Relaxed surfaces of CrWSn (P4/nmm)

Miller indices refer to the conventional cell with roughly a = 3.1 Å, c = 10.5 Å. A slab's termination, or an adsorbate's site, needn't be the most stable one. Unless it was free, the lattice is the bulk crystal's, which may come from another functional.

A (001) slab (2 Cr, 2 Sn and 2 W atoms), relaxed in r2SCAN with the first 4 atoms held:
6
Lattice="3.1275 0 0 0 3.1275 0 0 0 22.8739" pbc="T T F"
Cr 2.346 2.346 9.224
W 0.782 0.782 10.641
W 2.346 2.346 12.233
Cr 0.782 0.782 13.65
Sn 0.782 0.782 7.384
Sn 2.346 2.346 15.489
